Relaxed surfaces of Y4Ge5Si2 (C2221)

Miller indices refer to the conventional cell with roughly a = 5.8 Å, b = 13.7 Å, c = 11.5 Å. A slab's termination, or an adsorbate's site, needn't be the most stable one. Unless it was free, the lattice is the bulk crystal's, which may come from another functional.

A (110) slab with Ge4Si4Y4 beyond the crystal's formula (Ge24Si12Y20), relaxed in r2SCAN:
56
Lattice="7.3767 0 0 0 11.6161 0 0 0 27.8035" pbc="T T F"
Ge 1.369 10.131 7.786
Ge 1.437 4.292 7.931
Si 5.092 0.178 8.035
Si 5.082 5.856 8.095
Y 2.457 1.4 8.62
Y 6.206 2.952 8.635
Y 6.187 8.687 8.621
Y 2.496 7.172 8.694
Ge 3.568 10.045 8.832
Si 7.222 5.861 8.972
Si 7.185 11.607 8.972
Ge 3.569 4.174 9.212
Ge 0.301 1.48 10.876
Ge 0.059 7.509 10.982
Ge 4.353 8.738 10.95
Y 1.456 10.191 11.207
Y 5.065 11.589 11.215
Y 1.326 4.373 11.264
Y 5.059 5.809 11.271
Ge 2.72 1.695 11.508
Ge 5.624 2.902 11.466
Ge 2.439 7.252 11.641
Ge 6.511 9.706 12.943
Si 2.899 0.054 13.442
Ge 6.672 4.278 13.436
Si 2.836 5.654 13.518
Y 0.232 1.364 13.845
Y 3.998 2.87 13.914
Y 3.915 8.678 13.89
Y 0.305 7.172 13.959
Si 5.078 11.462 14.286
Si 5.015 5.862 14.361
Ge 1.242 10.086 14.368
Ge 1.402 3.898 14.861
Ge 5.475 1.444 16.162
Ge 5.194 7.503 16.295
Ge 2.29 8.71 16.338
Y 2.855 0.001 16.532
Y 6.587 10.181 16.54
Y 6.457 4.383 16.597
Y 2.849 5.781 16.589
Ge 0.478 1.701 16.821
Ge 3.56 2.93 16.853
Ge 0.236 7.288 16.927
Ge 4.345 9.982 18.592
Si 0.692 0.053 18.831
Si 0.728 5.799 18.832
Ge 4.346 4.237 18.971
Y 5.418 1.364 19.109
Y 1.726 2.879 19.182
Y 5.456 7.208 19.184
Y 1.707 8.76 19.169
Si 2.832 0.047 19.709
Si 2.822 5.986 19.769
Ge 6.476 10.1 19.873
Ge 6.545 4.323 20.018

A (110) slab with Ge12Y6 beyond the crystal's formula (Ge52Si16Y38), relaxed in r2SCAN:
106
Lattice="11.6161 0 0 0 14.7535 0 0 0 26.838" pbc="T T F"
Ge 7.532 7.195 7.346
Ge 7.333 14.557 7.403
Ge 8.867 3.339 7.514
Ge 8.913 10.681 7.45
Ge 1.22 7.234 7.706
Ge 1.277 14.602 7.665
Y 10.21 5.963 8.186
Y 6.053 9.575 8.211
Y 10.191 13.336 8.194
Ge 3.102 1.447 8.284
Y 6.024 2.276 8.287
Y 0.028 2.407 8.295
Ge 3.039 8.876 8.303
Y 0.024 9.787 8.301
Ge 7.185 12.29 8.258
Y 4.381 13.478 8.327
Ge 1.518 4.916 8.447
Ge 7.217 5.003 8.383
Ge 1.571 12.264 8.391
Ge 8.94 1.219 8.842
Ge 8.991 8.611 8.882
Ge 4.479 7.983 10.117
Si 5.762 4.507 10.294
Si 5.795 11.885 10.34
Ge 4.406 0.782 10.368
Si 0.074 4.573 10.427
Si 0.112 11.935 10.434
Y 2.942 3.437 10.691
Y 8.766 3.499 10.731
Y 1.538 7.173 10.71
Y 2.964 10.782 10.721
Y 8.755 10.881 10.709
Y 7.275 7.102 10.785
Y 7.246 14.478 10.785
Y 1.504 14.571 10.756
Ge 10.144 6.357 11.127
Ge 10.153 13.752 11.104
Si 11.554 2.335 11.183
Si 5.857 9.745 11.23
Si 11.542 9.698 11.191
Si 5.963 2.426 11.294
Ge 4.146 5.986 11.582
Ge 4.082 13.376 11.646
Ge 1.556 1.957 13.012
Ge 1.578 9.32 12.989
Ge 8.849 5.259 13.089
Ge 7.604 9.535 13.082
Ge 8.864 12.658 13.07
Ge 7.652 2.18 13.153
Y 10.31 0.826 13.42
Y 4.499 0.935 13.422
Y 5.909 4.548 13.442
Y 0.101 4.572 13.396
Y 10.307 8.184 13.416
Y 4.502 8.293 13.418
Y 0.108 11.939 13.406
Y 5.916 11.934 13.432
Ge 3.041 3.861 13.749
Ge 1.844 6.94 13.685
Ge 7.364 7.163 13.826
Ge 3.056 11.216 13.768
Ge 1.796 14.338 13.756
Ge 7.386 14.553 13.849
Ge 9.891 10.497 15.192
Ge 9.954 3.134 15.256
Si 0.155 6.694 15.544
Si 0.049 14.129 15.608
Si 5.734 14.175 15.647
Ge 4.336 2.763 15.711
Si 5.746 6.785 15.655
Ge 4.345 10.121 15.734
Y 7.346 1.947 16.128
Y 1.467 2.018 16.052
Y 2.958 5.621 16.107
Y 8.75 5.683 16.147
Y 7.312 9.302 16.082
Y 1.438 9.396 16.053
Y 2.947 12.992 16.129
Y 8.772 13.092 16.117
Si 5.882 4.547 16.411
Si 5.92 11.938 16.404
Si 11.57 4.613 16.544
Ge 10.214 8.338 16.47
Si 11.603 11.988 16.498
Ge 10.287 1.137 16.721
Ge 3.183 0.508 17.956
Ge 3.132 7.901 17.996
Ge 7.326 4.204 18.391
Ge 7.379 11.609 18.447
Ge 8.847 0.244 18.535
Ge 1.409 4.117 18.455
Y 5.836 6.713 18.543
Y 10.189 10.395 18.511
Y 5.832 14.086 18.537
Y 0.216 6.844 18.551
Ge 8.91 7.672 18.554
Y 4.383 10.537 18.644
Ge 1.377 11.583 18.58
Y 0.244 14.299 18.627
Y 4.402 3.157 18.652
Ge 7.028 1.885 19.132
Ge 7.085 9.272 19.173
Ge 3.059 5.781 19.324
Ge 1.525 9.316 19.435
Ge 3.105 13.193 19.388
Ge 1.724 1.925 19.492

A (110) slab with Ge16Y6 beyond the crystal's formula (Ge56Si16Y38), relaxed in r2SCAN:
110
Lattice="13.7605 0 0 5.8514 12.4544 0 0 0 30.4601" pbc="T T F"
Ge 10.996 3.242 8.077
Ge 9.738 1.268 9.068
Ge 16.201 10.155 9.195
Ge 1.317 0.612 9.285
Ge 6.209 3.727 9.255
Ge 5.657 7.641 9.293
Ge 10.606 10.784 9.284
Ge 10.8 6.648 9.506
Ge 11.896 8.812 9.837
Y 9.179 4.305 10.037
Y 8.557 8.3 10.041
Y 5.415 10.54 10.014
Y 13.618 11.388 9.997
Y 4.46 1.204 10.069
Y 12.611 1.949 10.122
Ge 1.861 2.921 10.126
Ge 12.305 4.813 10.08
Y 3.821 5.187 10.082
Ge 7.441 1.85 10.174
Ge 17.162 8.156 10.203
Ge 8.334 11.182 10.213
Ge 6.78 5.865 10.597
Ge 16.746 12.114 10.717
Ge 13.174 9.212 12.025
Si 16.212 6.904 12.088
Si 6.457 0.75 12.209
Ge 3.323 3.034 12.151
Si 11.38 3.864 12.202
Si 7.454 10.132 12.295
Y 1.382 0.675 12.54
Y 9.469 1.425 12.531
Y 14.404 4.465 12.497
Y 11.193 6.84 12.539
Y 5.532 7.699 12.54
Y 10.513 10.675 12.507
Y 6.265 3.694 12.609
Y 16.078 9.92 12.597
Ge 5.171 10.865 12.925
Si 12.467 1.926 13.01
Ge 9.113 4.554 12.977
Si 8.553 8.151 12.964
Si 3.727 5.255 13.1
Si 13.508 11.419 13.055
Ge 14.055 7.288 13.338
Ge 4.218 1.025 13.394
Ge 14.044 2.479 14.836
Ge 10.083 8.69 14.821
Ge 8.625 2.967 14.937
Ge 5.296 5.966 14.941
Ge 4.647 9.228 14.909
Ge 15.084 12.171 14.931
Y 12.219 0.003 15.249
Y 3.31 3.203 15.221
Y 11.414 3.905 15.204
Y 8.268 6.213 15.224
Y 16.304 7.028 15.235
Y 13.117 9.414 15.221
Y 7.456 10.137 15.221
Y 6.514 0.792 15.252
Ge 1.783 0.604 15.541
Ge 14.276 4.883 15.543
Ge 11.634 6.842 15.5
Ge 10.342 11.111 15.523
Ge 6.334 3.782 15.62
Ge 16.122 10.016 15.642
Ge 10.679 1.75 17.105
Ge 6.708 7.973 17.084
Si 5.177 2.597 17.441
Si 10.319 5.722 17.35
Si 6.284 11.957 17.41
Ge 2.226 4.675 17.522
Si 14.966 8.861 17.504
Ge 11.981 10.876 17.488
Y 9.977 8.676 17.842
Y 3.442 0.094 17.928
Y 13.939 2.473 17.868
Y 5.164 5.549 17.912
Y 13.283 6.318 17.919
Y 18.105 9.56 17.944
Y 14.924 11.807 17.923
Y 8.284 3.266 17.963
Si 16.313 7.036 18.161
Si 6.457 0.778 18.25
Ge 8.123 6.286 18.297
Si 7.404 10.124 18.258
Ge 12.065 0.152 18.44
Si 11.256 3.858 18.361
Ge 2.443 2.12 19.752
Ge 12.162 8.236 19.857
Ge 3.869 7.372 20.248
Y 5.244 2.709 20.329
Ge 12.787 4.184 20.256
Ge 7.409 5.027 20.338
Ge 8.81 10.54 20.3
Ge 7.71 1.222 20.376
Y 15.812 4.999 20.445
Y 10.292 5.834 20.366
Y 6.96 8.106 20.383
Y 15.121 8.802 20.424
Y 11.769 11.063 20.419
Y 6.305 12.068 20.472
Ge 17.003 11.598 20.611
Ge 14.58 11.54 20.962
Ge 13.294 6.453 21.147
Ge 5.082 5.51 21.161
Ge 9.971 8.605 21.179
Ge 18.238 9.594 21.177
Ge 14.208 2.482 21.281
Ge 3.41 0.405 21.41
Ge 5.747 0.708 22.379
